Relaxed structures from a DFT study of an adatom of O on free-standing monolayer BiOCl

They can include metastable forms and reference structures, such as a clean host or a free molecule. Learned potentials proposed many of the starting structures, and made any amorphous part.

A slab (Bi50Cl50O51, charge +2), relaxed in r2SCAN+rVV10:
151
Lattice="19.2536 0 0 0 19.2536 0 0 0 21" pbc="T T F"
Cl 7.699 0.005 7.673
Cl 3.809 3.809 7.657
Cl 7.68 3.839 7.68
Cl 11.546 3.841 7.661
Cl 15.442 3.805 7.663
Cl 19.241 3.809 7.681
Cl 0.005 7.7 7.673
Cl 3.839 7.68 7.68
Cl 7.687 7.686 7.671
Cl 11.552 7.704 7.67
Cl 15.412 7.714 7.661
Cl 3.841 11.545 7.661
Cl 7.704 11.551 7.67
Cl 11.571 11.57 7.672
Cl 15.418 11.585 7.688
Cl 19.246 11.568 7.682
Cl 3.805 15.441 7.662
Cl 7.714 15.411 7.661
Cl 11.584 15.418 7.689
Cl 19.244 15.438 7.716
Cl 15.451 15.451 7.705
Cl 3.81 19.239 7.681
Cl 11.568 19.246 7.682
Cl 15.439 19.244 7.717
Cl 19.241 19.241 7.742
Bi 5.794 1.913 9.047
Bi 9.621 1.93 9.034
Bi 13.436 1.949 9.028
Bi 1.996 1.996 8.975
Bi 17.28 1.974 9.002
Bi 1.914 5.793 9.047
Bi 5.789 5.788 9.037
Bi 9.621 5.78 9.032
Bi 13.463 5.791 9.033
Bi 17.31 5.818 9.022
Bi 1.932 9.62 9.034
Bi 5.78 9.621 9.032
Bi 9.626 9.625 9.035
Bi 13.474 9.631 9.032
Bi 17.326 9.638 9.034
Bi 1.95 13.434 9.027
Bi 5.792 13.462 9.033
Bi 9.631 13.473 9.033
Bi 13.462 13.461 9.035
Bi 1.975 17.279 9.001
Bi 5.818 17.309 9.022
Bi 9.639 17.324 9.035
Bi 17.343 13.476 9.061
Bi 13.477 17.342 9.062
Bi 17.292 17.291 9.071
O 9.627 0.001 10.309
O 13.468 0.018 10.33
O 3.834 1.909 10.311
O 7.698 1.925 10.311
O 11.543 1.928 10.309
O 15.389 1.923 10.304
O 19.247 1.918 10.303
O 1.909 3.834 10.311
O 5.756 3.843 10.316
O 9.622 3.854 10.307
O 13.462 3.855 10.289
O 17.328 3.863 10.289
O 3.844 5.756 10.316
O 7.693 5.769 10.305
O 11.55 5.782 10.299
O 15.402 5.795 10.285
O 19.242 5.785 10.312
O 1.925 7.698 10.311
O 5.77 7.692 10.305
O 9.622 7.7 10.304
O 13.473 7.705 10.299
O 17.329 7.711 10.304
O 0.001 9.627 10.309
O 3.855 9.621 10.307
O 7.701 9.621 10.304
O 11.553 9.631 10.304
O 15.401 9.632 10.308
O 1.928 11.542 10.309
O 5.783 11.549 10.299
O 9.632 11.552 10.304
O 13.484 11.559 10.309
O 17.331 11.556 10.321
O 0.019 13.467 10.329
O 3.856 13.461 10.289
O 7.705 13.472 10.3
O 11.559 13.483 10.309
O 15.406 13.494 10.327
O 1.924 15.388 10.303
O 5.795 15.401 10.286
O 9.632 15.4 10.308
O 13.494 15.405 10.328
O 3.864 17.327 10.288
O 7.711 17.328 10.304
O 11.556 17.33 10.322
O 1.919 19.245 10.303
O 5.786 19.241 10.312
O 17.368 -0.001 10.423
O 17.352 15.419 10.359
O -0.001 17.367 10.423
O 15.419 17.352 10.359
Bi 0.06 0.059 11.332
Bi 3.875 3.873 11.548
Bi 11.521 0.003 11.591
Bi 15.311 0.078 11.602
Bi 7.711 3.853 11.584
Bi 11.547 3.865 11.569
Bi 15.399 3.868 11.582
Bi 19.204 3.919 11.588
Bi 3.854 7.71 11.584
Bi 7.704 7.704 11.577
Bi 11.547 7.706 11.575
Bi 15.392 7.705 11.567
Bi 19.25 7.72 11.583
Bi 0.004 11.521 11.591
Bi 3.865 11.546 11.569
Bi 7.707 11.546 11.576
Bi 11.549 11.548 11.576
Bi 15.402 11.532 11.589
Bi 0.08 15.31 11.601
Bi 3.869 15.397 11.582
Bi 7.706 15.391 11.568
Bi 11.533 15.401 11.59
Bi 15.354 15.352 11.557
Bi 3.919 19.203 11.587
Bi 7.72 19.249 11.583
Cl 5.752 1.896 12.949
Cl 9.618 1.927 12.946
Cl 17.231 2.067 12.922
Cl 5.744 5.744 12.939
Cl 1.897 5.752 12.949
Cl 9.618 5.772 12.937
Cl 13.478 5.781 12.936
Cl 17.336 5.764 12.939
Cl 1.926 9.619 12.947
Cl 5.772 9.617 12.937
Cl 9.626 9.625 12.937
Cl 13.483 9.632 12.939
Cl 17.33 9.631 12.949
Cl 5.781 13.477 12.937
Cl 9.633 13.482 12.939
Cl 2.063 17.229 12.921
Cl 5.764 17.334 12.939
Cl 9.63 17.33 12.949
Cl 1.505 1.503 13.007
Cl 13.49 1.931 12.954
Cl 1.93 13.489 12.955
Cl 13.506 13.506 12.952
Cl 17.355 13.493 12.972
Cl 13.492 17.355 12.972
Cl 17.476 17.478 13.343
O 18.638 18.64 13.278

A slab (Bi50Cl50O51), relaxed in r2SCAN+rVV10:
151
Lattice="19.2536 0 0 0 19.2536 0 0 0 21" pbc="T T F"
Cl 0.011 0.014 7.293
Cl 3.861 0.007 7.335
Cl 7.702 0.002 7.347
Cl 11.544 0.006 7.335
Cl 15.393 0.012 7.294
Cl 0.008 3.864 7.334
Cl 3.856 3.856 7.349
Cl 11.549 3.855 7.349
Cl 15.396 3.863 7.334
Cl 0.003 7.704 7.346
Cl 15.4 7.704 7.346
Cl 0.005 11.547 7.336
Cl 15.399 11.548 7.336
Cl 3.852 11.554 7.349
Cl 11.552 11.555 7.349
Cl 0.01 15.396 7.295
Cl 3.858 15.398 7.336
Cl 7.702 15.402 7.347
Cl 11.546 15.398 7.336
Cl 15.395 15.396 7.295
Cl 7.702 3.854 7.353
Cl 3.854 7.705 7.353
Cl 7.703 7.706 7.356
Cl 11.551 7.705 7.352
Cl 7.702 11.554 7.353
Bi 17.328 17.326 8.627
Bi 1.918 1.919 8.725
Bi 5.775 1.925 8.735
Bi 9.628 1.925 8.735
Bi 13.485 1.921 8.725
Bi 17.329 1.937 8.694
Bi 1.923 5.776 8.734
Bi 5.774 5.775 8.739
Bi 9.629 5.775 8.739
Bi 13.481 5.777 8.734
Bi 17.329 5.779 8.733
Bi 1.923 9.628 8.735
Bi 5.775 9.629 8.739
Bi 9.629 9.629 8.739
Bi 13.481 9.628 8.735
Bi 17.329 9.626 8.733
Bi 1.923 13.484 8.724
Bi 5.777 13.482 8.734
Bi 9.627 13.482 8.735
Bi 13.481 13.483 8.724
Bi 17.329 13.469 8.695
Bi 1.937 17.331 8.695
Bi 5.779 17.331 8.733
Bi 9.625 17.331 8.733
Bi 13.467 17.331 8.695
O 17.329 15.413 9.914
O 15.412 17.331 9.914
O 19.246 17.331 9.913
O 17.329 19.249 9.911
O 5.774 0 9.999
O 9.63 0 9.999
O 3.845 1.921 9.994
O 7.702 1.924 10.002
O 11.56 1.921 9.994
O 15.415 1.912 9.979
O 19.243 1.913 9.979
O 1.92 3.846 9.994
O 5.775 3.849 10.003
O 9.63 3.849 10.003
O 13.484 3.846 9.993
O 17.329 3.846 9.984
O -0.001 5.775 9.999
O 3.849 5.776 10.004
O 7.702 5.777 10.006
O 11.556 5.776 10.004
O 15.405 5.776 9.999
O 1.924 7.703 10.001
O 5.775 7.704 10.006
O 9.629 7.704 10.006
O 13.48 7.703 10.001
O 17.329 7.703 9.999
O -0.001 9.631 9.999
O 3.848 9.632 10.004
O 7.702 9.632 10.006
O 11.557 9.632 10.004
O 15.405 9.631 9.999
O 1.919 11.561 9.994
O 5.774 11.558 10.004
O 9.631 11.558 10.004
O 13.485 11.561 9.994
O 17.329 11.56 9.984
O 3.844 13.486 9.994
O 7.702 13.482 10.001
O 11.56 13.487 9.993
O 15.415 13.495 9.981
O 19.243 13.495 9.98
O 1.91 15.416 9.98
O 5.774 15.406 10
O 9.63 15.406 10
O 13.495 15.416 9.981
O 3.845 17.329 9.984
O 7.702 17.33 9.999
O 11.56 17.329 9.984
O 1.911 19.244 9.98
O 13.493 19.245 9.98
Bi 15.439 15.441 11.212
Bi 19.217 15.442 11.213
Bi 15.447 19.212 11.216
Bi 19.207 19.208 11.217
Bi 3.833 -0.001 11.255
Bi 7.702 0.002 11.265
Bi 11.57 0 11.255
Bi -0.001 3.834 11.254
Bi 3.844 3.845 11.265
Bi 11.559 3.846 11.264
Bi 15.406 3.836 11.254
Bi 7.702 3.85 11.268
Bi 0 7.702 11.265
Bi 3.848 7.702 11.268
Bi 7.702 7.702 11.269
Bi 11.556 7.702 11.267
Bi 15.405 7.702 11.265
Bi -0.002 11.569 11.255
Bi 3.846 11.558 11.264
Bi 7.702 11.556 11.267
Bi 11.558 11.558 11.264
Bi 15.406 11.568 11.255
Bi 3.838 15.407 11.255
Bi 7.702 15.406 11.266
Bi 11.566 15.407 11.255
O 17.339 17.359 12.008
Cl 1.912 1.914 12.63
Cl 5.769 1.921 12.648
Cl 9.636 1.92 12.648
Cl 13.494 1.912 12.63
Cl 17.329 1.888 12.632
Cl 1.921 5.771 12.648
Cl 13.484 5.77 12.648
Cl 17.328 5.768 12.646
Cl 1.92 9.639 12.648
Cl 13.485 9.639 12.649
Cl 17.329 9.64 12.646
Cl 1.904 13.501 12.63
Cl 5.766 13.487 12.649
Cl 9.638 13.487 12.649
Cl 13.5 13.501 12.63
Cl 17.329 13.518 12.631
Cl 1.884 17.333 12.632
Cl 5.765 17.328 12.646
Cl 9.639 17.328 12.646
Cl 13.519 17.332 12.632
Cl 5.774 5.775 12.653
Cl 9.631 5.775 12.653
Cl 5.772 9.636 12.653
Cl 9.633 9.636 12.653
Cl 17.339 17.342 13.707

A slab (Bi50Cl50O51), relaxed in r2SCAN+rVV10:
151
Lattice="19.2536 0 0 0 19.2536 0 0 0 21" pbc="T T F"
Cl 7.701 -0.002 7.072
Cl 11.558 -0.001 7.077
Cl 15.401 -0.001 7.087
Cl 3.848 3.848 7.071
Cl 7.701 3.85 7.068
Cl 11.556 3.85 7.07
Cl 15.408 3.845 7.079
Cl 19.251 3.844 7.079
Cl -0.002 7.702 7.074
Cl 3.848 7.702 7.069
Cl 7.701 7.701 7.066
Cl 11.555 7.701 7.068
Cl 15.407 7.702 7.074
Cl 3.847 11.556 7.071
Cl 7.701 11.553 7.068
Cl 11.555 11.554 7.07
Cl 15.407 11.558 7.079
Cl 19.251 11.56 7.08
Cl -0.001 15.404 7.089
Cl 3.846 15.406 7.079
Cl 7.701 15.404 7.073
Cl 11.557 15.404 7.078
Cl 15.4 15.401 7.088
Cl 19.251 19.25 7.088
Cl 3.846 19.251 7.078
Bi 1.93 1.928 8.461
Bi 5.777 1.925 8.458
Bi 9.627 1.925 8.458
Bi 13.473 1.928 8.461
Bi 17.328 1.919 8.476
Bi 1.926 5.775 8.46
Bi 5.777 5.775 8.455
Bi 9.627 5.776 8.454
Bi 13.477 5.776 8.459
Bi 17.328 5.774 8.461
Bi 1.926 9.625 8.459
Bi 5.777 9.626 8.455
Bi 9.627 9.626 8.454
Bi 13.478 9.627 8.459
Bi 17.328 9.628 8.461
Bi 1.931 13.471 8.461
Bi 5.778 13.478 8.459
Bi 9.628 13.478 8.459
Bi 13.474 13.474 8.46
Bi 17.329 13.486 8.478
Bi 1.918 17.327 8.478
Bi 5.775 17.328 8.46
Bi 9.63 17.328 8.46
Bi 13.489 17.329 8.475
Bi 17.334 17.33 8.483
O 1.929 0.004 9.734
O 5.777 0 9.726
O 9.627 0.001 9.725
O 13.474 0.005 9.733
O 0.005 1.928 9.733
O 3.853 1.926 9.727
O 7.702 1.925 9.723
O 11.55 1.927 9.726
O 15.399 1.928 9.733
O 1.927 3.852 9.727
O 5.777 3.852 9.721
O 9.626 3.852 9.72
O 13.477 3.853 9.727
O 17.329 3.85 9.732
O 0 5.776 9.727
O 3.852 5.777 9.721
O 7.701 5.777 9.719
O 11.552 5.777 9.72
O 15.404 5.776 9.727
O 1.925 7.701 9.724
O 5.777 7.701 9.719
O 9.626 7.701 9.719
O 13.479 7.701 9.724
O 17.329 7.701 9.726
O 0.001 9.626 9.727
O 3.852 9.625 9.721
O 7.702 9.625 9.719
O 11.552 9.625 9.72
O 15.403 9.626 9.726
O 1.927 11.55 9.727
O 13.476 11.549 9.727
O 5.777 11.551 9.721
O 9.626 11.55 9.72
O 17.329 11.551 9.733
O 0.005 13.474 9.734
O 3.854 13.476 9.727
O 7.702 13.477 9.724
O 11.549 13.475 9.726
O 15.399 13.473 9.734
O 1.931 15.399 9.734
O 5.777 15.403 9.726
O 9.627 15.403 9.725
O 13.473 15.398 9.732
O 3.853 17.328 9.732
O 7.702 17.328 9.725
O 11.551 17.328 9.731
O 17.328 15.411 9.76
O 15.407 17.328 9.755
O 19.246 17.328 9.758
O 17.328 19.246 9.755
Bi 0.027 0.025 11.012
Bi 3.86 -0.001 10.997
Bi 7.704 0.001 10.991
Bi 11.548 -0.001 10.997
Bi 15.382 0.024 11.01
Bi -0.001 3.856 10.997
Bi 3.852 3.852 10.991
Bi 7.701 3.852 10.987
Bi 11.549 3.852 10.991
Bi 15.401 3.857 10.997
Bi 0.001 7.699 10.992
Bi 3.853 7.7 10.988
Bi 7.702 7.701 10.986
Bi 11.55 7.701 10.987
Bi 15.402 7.701 10.991
Bi 0.001 11.541 10.997
Bi 3.855 11.549 10.99
Bi 15.403 11.546 10.997
Bi 7.703 11.551 10.987
Bi 11.551 11.55 10.99
Bi 0.029 15.374 11.012
Bi 3.861 15.401 10.997
Bi 7.704 15.403 10.991
Bi 11.548 15.403 10.996
Bi 15.38 15.38 11.009
Cl 1.936 1.935 12.384
Cl 5.779 1.928 12.376
Cl 9.624 1.929 12.376
Cl 13.466 1.937 12.383
Cl 17.33 1.925 12.383
Cl 1.928 5.779 12.376
Cl 5.778 5.779 12.373
Cl 9.625 5.778 12.373
Cl 13.477 5.778 12.376
Cl 17.33 5.777 12.379
Cl 1.927 9.625 12.376
Cl 5.777 9.624 12.373
Cl 9.625 9.624 12.373
Cl 13.476 9.623 12.376
Cl 17.329 9.626 12.379
Cl 1.936 13.469 12.384
Cl 5.778 13.475 12.376
Cl 9.622 13.474 12.376
Cl 13.463 13.463 12.383
Cl 17.329 13.474 12.383
Cl 1.928 17.33 12.383
Cl 5.778 17.329 12.38
Cl 9.623 17.329 12.379
Cl 13.471 17.328 12.382
Cl 17.322 17.329 12.361
O 17.274 17.365 13.934

A slab (Bi50Cl50O51, charge +1, net moment 1 μB), relaxed in r2SCAN+rVV10:
151
Lattice="19.2536 0 0 0 19.2536 0 0 0 21" pbc="T T F"
Cl 0 -0.001 7.231
Cl 3.86 0 7.218
Cl 7.702 0 7.221
Cl 11.557 0.001 7.222
Cl 15.394 0 7.224
Cl -0.001 3.858 7.222
Cl 3.856 3.856 7.222
Cl 7.703 3.852 7.221
Cl 11.556 3.851 7.222
Cl 15.401 3.852 7.227
Cl -0.001 7.698 7.223
Cl 3.851 7.702 7.221
Cl 7.703 7.702 7.22
Cl 11.554 7.701 7.22
Cl 15.404 7.698 7.223
Cl -0.001 11.554 7.223
Cl 3.85 11.552 7.221
Cl 7.703 11.551 7.22
Cl 11.553 11.551 7.22
Cl 15.404 11.554 7.222
Cl -0.002 15.395 7.221
Cl 3.856 15.397 7.222
Cl 7.702 15.401 7.22
Cl 11.555 15.402 7.221
Cl 15.397 15.399 7.226
Bi 1.923 1.922 8.603
Bi 5.775 1.928 8.591
Bi 9.626 1.926 8.593
Bi 13.478 1.928 8.594
Bi 17.333 1.922 8.613
Bi 1.928 5.777 8.591
Bi 5.779 5.779 8.592
Bi 9.626 5.778 8.594
Bi 13.473 5.78 8.592
Bi 17.327 5.775 8.595
Bi 1.927 9.627 8.595
Bi 5.779 9.627 8.593
Bi 9.626 9.627 8.593
Bi 13.477 9.627 8.595
Bi 17.329 9.628 8.594
Bi 1.929 13.478 8.591
Bi 5.779 13.475 8.592
Bi 9.627 13.476 8.593
Bi 13.474 13.474 8.591
Bi 17.328 13.482 8.595
Bi 1.923 17.332 8.604
Bi 5.776 17.327 8.591
Bi 9.627 17.328 8.593
Bi 13.481 17.326 8.594
Bi 17.336 17.336 8.613
O 1.953 0 9.852
O 5.778 0 9.856
O 9.627 0 9.86
O 13.476 0 9.86
O 17.309 0 9.869
O 0.002 1.947 9.86
O 3.854 1.933 9.864
O 7.701 1.928 9.861
O 11.554 1.928 9.861
O 15.401 1.932 9.871
O 9.626 3.849 9.862
O 1.932 3.854 9.865
O 5.779 3.853 9.863
O 13.476 3.853 9.864
O 17.323 3.85 9.87
O 0.001 5.776 9.86
O 3.853 5.779 9.863
O 7.703 5.779 9.864
O 11.553 5.779 9.863
O 15.401 5.777 9.865
O 1.928 7.7 9.861
O 5.778 7.702 9.864
O 9.627 7.701 9.865
O 13.476 7.702 9.863
O 17.328 7.699 9.862
O 0 9.627 9.862
O 3.849 9.627 9.862
O 7.702 9.627 9.864
O 11.554 9.626 9.864
O 15.405 9.627 9.862
O 1.927 11.554 9.861
O 5.779 11.552 9.864
O 9.627 11.552 9.864
O 13.476 11.551 9.863
O 17.328 11.555 9.861
O 0.001 13.478 9.859
O 3.853 13.475 9.863
O 7.703 13.474 9.863
O 11.552 13.475 9.863
O 15.401 13.475 9.864
O 1.933 15.4 9.865
O 5.78 15.401 9.862
O 9.626 15.405 9.861
O 13.475 15.4 9.863
O 17.322 15.403 9.869
O 0.002 17.307 9.86
O 3.854 17.321 9.863
O 7.701 17.326 9.86
O 11.554 17.327 9.861
O 15.4 17.323 9.87
Bi 3.858 0 11.123
Bi 7.702 0 11.128
Bi 11.552 -0.001 11.13
Bi 15.392 0.001 11.126
Bi 7.701 3.85 11.128
Bi 11.549 3.848 11.131
Bi 0.005 3.86 11.123
Bi 3.856 3.856 11.128
Bi 15.39 3.863 11.128
Bi 0 7.703 11.129
Bi 3.85 7.702 11.129
Bi 7.702 7.702 11.129
Bi 11.552 7.701 11.128
Bi 15.406 7.704 11.131
Bi 0 11.553 11.129
Bi 3.851 11.552 11.129
Bi 7.702 11.553 11.128
Bi 11.552 11.553 11.128
Bi 15.405 11.551 11.13
Bi 0.007 15.396 11.124
Bi 3.858 15.398 11.128
Bi 7.703 15.404 11.128
Bi 11.55 15.405 11.13
Bi 15.392 15.391 11.127
Bi 0.017 0.003 11.186
Cl 1.909 1.906 12.504
Cl 5.783 1.928 12.504
Cl 9.627 1.926 12.502
Cl 13.467 1.929 12.505
Cl 17.329 1.921 12.534
Cl 1.93 5.782 12.505
Cl 5.778 5.778 12.504
Cl 9.627 5.777 12.504
Cl 13.479 5.776 12.505
Cl 17.326 5.785 12.505
Cl 1.925 9.626 12.502
Cl 5.776 9.627 12.503
Cl 9.628 9.627 12.503
Cl 13.478 9.626 12.504
Cl 17.329 9.626 12.502
Cl 1.928 13.473 12.504
Cl 5.778 13.476 12.503
Cl 9.626 13.476 12.503
Cl 13.477 13.476 12.504
Cl 17.325 13.469 12.505
Cl 1.91 17.347 12.503
Cl 5.782 17.326 12.503
Cl 9.626 17.329 12.502
Cl 13.465 17.325 12.505
Cl 17.324 17.33 12.534
O 18.658 19.233 13.782

A slab (Bi50Cl50O51, charge +2), relaxed in HSE06:
151
Lattice="19.2772 0 0 0 19.2772 0 0 0 21" pbc="T T F"
Cl 7.707 0.003 7.644
Cl 3.795 3.795 7.624
Cl 7.688 3.841 7.648
Cl 11.558 3.839 7.626
Cl 15.465 3.804 7.636
Cl 0.003 7.707 7.644
Cl 3.841 7.688 7.648
Cl 7.692 7.692 7.634
Cl 11.564 7.714 7.635
Cl 15.436 7.725 7.627
Cl 3.839 11.557 7.626
Cl 7.714 11.564 7.635
Cl 11.589 11.589 7.636
Cl 7.725 15.436 7.627
Cl 3.804 15.465 7.636
Cl 19.261 3.803 7.656
Cl 15.438 11.599 7.658
Cl 19.271 11.582 7.653
Cl 11.599 15.437 7.658
Cl 15.483 15.483 7.678
Cl 19.266 15.462 7.694
Cl 3.804 19.26 7.657
Cl 11.582 19.271 7.654
Cl 15.462 19.266 7.695
Cl 19.26 19.26 7.725
Bi 5.801 1.912 9.03
Bi 9.634 1.933 9.01
Bi 2.01 2.01 8.96
Bi 13.448 1.957 9.009
Bi 17.304 1.978 8.987
Bi 1.912 5.801 9.03
Bi 5.803 5.802 9.011
Bi 9.635 5.788 9.006
Bi 13.481 5.796 9.013
Bi 17.324 5.831 9.002
Bi 1.933 9.633 9.011
Bi 5.789 9.634 9.006
Bi 9.638 9.638 9.009
Bi 13.489 9.643 9.007
Bi 17.346 9.652 9.011
Bi 1.957 13.448 9.009
Bi 5.797 13.48 9.013
Bi 9.643 13.489 9.007
Bi 13.474 13.474 9.011
Bi 17.366 13.499 9.046
Bi 1.978 17.303 8.987
Bi 5.831 17.324 9.002
Bi 9.652 17.346 9.011
Bi 13.5 17.366 9.046
Bi 17.307 17.307 9.062
O 9.639 0.001 10.28
O 13.485 0.019 10.308
O 3.84 1.912 10.286
O 7.707 1.926 10.282
O 11.555 1.93 10.278
O 15.405 1.927 10.285
O 19.26 1.912 10.293
O 1.912 3.84 10.286
O 5.765 3.85 10.283
O 9.633 3.86 10.274
O 13.469 3.861 10.255
O 17.346 3.87 10.268
O 3.85 5.765 10.283
O 7.702 5.778 10.27
O 11.561 5.791 10.267
O 15.419 5.811 10.252
O 19.263 5.791 10.287
O 1.926 7.707 10.282
O 5.778 7.702 10.27
O 9.632 7.711 10.269
O 13.487 7.716 10.267
O 17.35 7.722 10.273
O 0.001 9.639 10.28
O 3.861 9.633 10.274
O 7.711 9.632 10.269
O 11.566 9.644 10.27
O 15.418 9.644 10.276
O 1.93 11.555 10.278
O 5.792 11.561 10.266
O 9.644 11.566 10.27
O 13.499 11.573 10.275
O 17.353 11.57 10.294
O 0.02 13.485 10.307
O 3.862 13.468 10.255
O 7.716 13.486 10.267
O 11.573 13.498 10.275
O 15.424 13.51 10.299
O 1.928 15.404 10.285
O 5.811 15.419 10.252
O 9.644 15.418 10.276
O 13.51 15.423 10.299
O 17.373 15.436 10.337
O 3.87 17.346 10.268
O 7.723 17.349 10.273
O 11.57 17.352 10.294
O 15.436 17.373 10.337
O 1.912 19.26 10.293
O 5.791 19.263 10.287
O 17.397 0.004 10.415
O 0.004 17.397 10.415
Bi 0.058 0.058 11.285
Bi 3.893 3.892 11.509
Bi 7.726 3.859 11.544
Bi 11.563 3.873 11.527
Bi 3.86 7.725 11.544
Bi 7.717 7.717 11.535
Bi 11.561 7.717 11.536
Bi 15.406 7.713 11.526
Bi 19.274 7.733 11.547
Bi 3.873 11.562 11.527
Bi 7.717 11.561 11.536
Bi 11.56 11.56 11.535
Bi 7.713 15.406 11.526
Bi 15.362 15.361 11.524
Bi 7.733 19.273 11.547
Bi 11.53 0.001 11.555
Bi 15.319 0.086 11.575
Bi 15.425 3.865 11.559
Bi 19.219 3.932 11.557
Bi 0.001 11.53 11.555
Bi 15.42 11.543 11.55
Bi 0.087 15.318 11.575
Bi 3.866 15.424 11.558
Bi 11.543 15.42 11.55
Bi 3.932 19.219 11.557
Cl 5.758 1.895 12.923
Cl 9.624 1.928 12.918
Cl 13.505 1.933 12.929
Cl 17.202 2.119 12.93
Cl 1.896 5.758 12.923
Cl 5.751 5.751 12.909
Cl 9.624 5.781 12.906
Cl 13.483 5.799 12.907
Cl 17.357 5.772 12.912
Cl 1.928 9.624 12.918
Cl 5.781 9.624 12.906
Cl 9.637 9.636 12.906
Cl 13.497 9.647 12.909
Cl 17.353 9.645 12.922
Cl 1.933 13.505 12.929
Cl 5.799 13.482 12.907
Cl 9.647 13.496 12.909
Cl 13.521 13.521 12.924
Cl 17.379 13.506 12.949
Cl 2.116 17.201 12.929
Cl 5.772 17.356 12.912
Cl 9.645 17.353 12.921
Cl 13.505 17.379 12.949
Cl 1.457 1.456 12.978
O 18.697 18.699 13.218
Cl 17.55 17.546 13.376

A slab (Bi50Cl50O51), relaxed in HSE06:
151
Lattice="19.2772 0 0 0 19.2772 0 0 0 21" pbc="T T F"
Cl 7.71 -0.001 7.055
Cl 11.575 -0.002 7.063
Cl 15.427 3.847 7.063
Cl 19.273 3.848 7.062
Cl 3.851 3.852 7.053
Cl 7.71 3.855 7.053
Cl 11.57 3.853 7.054
Cl -0.002 7.712 7.055
Cl 3.852 7.711 7.053
Cl 7.709 7.711 7.051
Cl 11.568 7.711 7.053
Cl 15.425 7.711 7.055
Cl -0.002 11.573 7.06
Cl 3.85 11.571 7.053
Cl 7.709 11.568 7.053
Cl 11.569 11.569 7.053
Cl 15.424 11.573 7.061
Cl 3.849 15.424 7.06
Cl 7.71 15.423 7.055
Cl 11.573 15.424 7.062
Cl 15.422 15.422 7.073
Cl 19.273 15.425 7.071
Cl 3.849 19.275 7.061
Cl 15.422 19.275 7.075
Cl 19.273 19.273 7.073
Bi 1.933 1.933 8.454
Bi 5.784 1.928 8.452
Bi 9.639 1.928 8.453
Bi 13.489 1.932 8.457
Bi 17.349 1.92 8.472
Bi 1.928 5.783 8.453
Bi 5.784 5.784 8.45
Bi 9.637 5.784 8.45
Bi 13.492 5.784 8.453
Bi 17.349 5.782 8.453
Bi 1.928 9.637 8.452
Bi 5.784 9.638 8.45
Bi 9.638 9.638 8.45
Bi 13.493 9.639 8.452
Bi 17.349 9.639 8.452
Bi 1.934 13.486 8.452
Bi 5.784 13.493 8.452
Bi 9.639 13.494 8.453
Bi 13.49 13.49 8.454
Bi 17.35 13.503 8.47
Bi 1.919 17.348 8.471
Bi 5.782 17.349 8.452
Bi 9.641 17.349 8.454
Bi 13.506 17.35 8.472
Bi 17.354 17.35 8.481
O 1.93 0.004 9.719
O 5.785 0 9.71
O 9.638 0.001 9.711
O 13.491 0.005 9.722
O 0.004 1.93 9.72
O 3.858 1.929 9.711
O 7.711 1.928 9.709
O 11.563 1.931 9.713
O 15.418 1.931 9.722
O 1.93 3.857 9.711
O 5.784 3.856 9.707
O 9.637 3.857 9.708
O 13.492 3.859 9.713
O 17.349 3.857 9.717
O 0 5.784 9.711
O 3.856 5.784 9.708
O 7.71 5.784 9.707
O 11.565 5.785 9.707
O 15.422 5.784 9.711
O 1.927 7.711 9.709
O 5.783 7.711 9.707
O 9.637 7.711 9.707
O 13.494 7.711 9.709
O 17.349 7.711 9.709
O 0 9.638 9.71
O 3.856 9.638 9.708
O 7.71 9.638 9.707
O 11.565 9.637 9.707
O 15.422 9.638 9.71
O 1.929 11.564 9.71
O 5.784 11.566 9.707
O 9.637 11.565 9.708
O 13.492 11.563 9.712
O 17.349 11.566 9.715
O 0.005 13.492 9.718
O 3.858 13.493 9.711
O 7.711 13.494 9.709
O 11.563 13.492 9.712
O 15.417 13.491 9.72
O 1.931 15.417 9.718
O 5.785 15.422 9.71
O 9.638 15.422 9.711
O 13.49 15.417 9.72
O 17.349 15.429 9.748
O 3.857 17.35 9.714
O 7.711 17.35 9.71
O 11.565 17.35 9.718
O 15.427 17.349 9.746
O 19.27 17.349 9.745
O 17.348 19.27 9.747
Bi 0.029 0.027 10.988
Bi 3.865 -0.002 10.973
Bi 7.712 0 10.967
Bi 11.561 -0.001 10.976
Bi 15.399 0.026 10.99
Bi 3.856 3.856 10.967
Bi 7.71 3.856 10.966
Bi 11.564 3.857 10.969
Bi 15.421 3.863 10.976
Bi 19.275 3.862 10.975
Bi 0 7.709 10.967
Bi 3.856 7.71 10.966
Bi 7.71 7.711 10.966
Bi 11.565 7.711 10.966
Bi 15.421 7.71 10.967
Bi -0.002 11.556 10.973
Bi 3.858 11.564 10.967
Bi 7.712 11.566 10.966
Bi 11.566 11.565 10.968
Bi 15.424 11.559 10.973
Bi 0.031 15.39 10.987
Bi 3.865 15.422 10.973
Bi 7.713 15.422 10.967
Bi 11.562 15.423 10.975
Bi 15.398 15.396 10.988
Cl 1.936 1.937 12.37
Cl 5.786 1.93 12.363
Cl 9.636 1.931 12.365
Cl 13.483 1.94 12.372
Cl 17.352 1.941 12.368
Cl 1.929 5.786 12.364
Cl 5.784 5.785 12.362
Cl 9.636 5.786 12.362
Cl 13.493 5.786 12.365
Cl 17.349 5.784 12.365
Cl 1.929 9.635 12.363
Cl 5.783 9.637 12.362
Cl 9.636 9.636 12.362
Cl 13.492 9.634 12.363
Cl 17.349 9.636 12.365
Cl 1.934 13.488 12.369
Cl 5.786 13.492 12.363
Cl 9.635 13.491 12.364
Cl 13.483 13.483 12.371
Cl 17.351 13.479 12.367
Cl 1.943 17.349 12.365
Cl 13.479 17.347 12.368
Cl 5.785 17.351 12.366
Cl 9.637 17.351 12.366
Cl 17.346 17.35 12.382
O 17.311 17.378 13.949
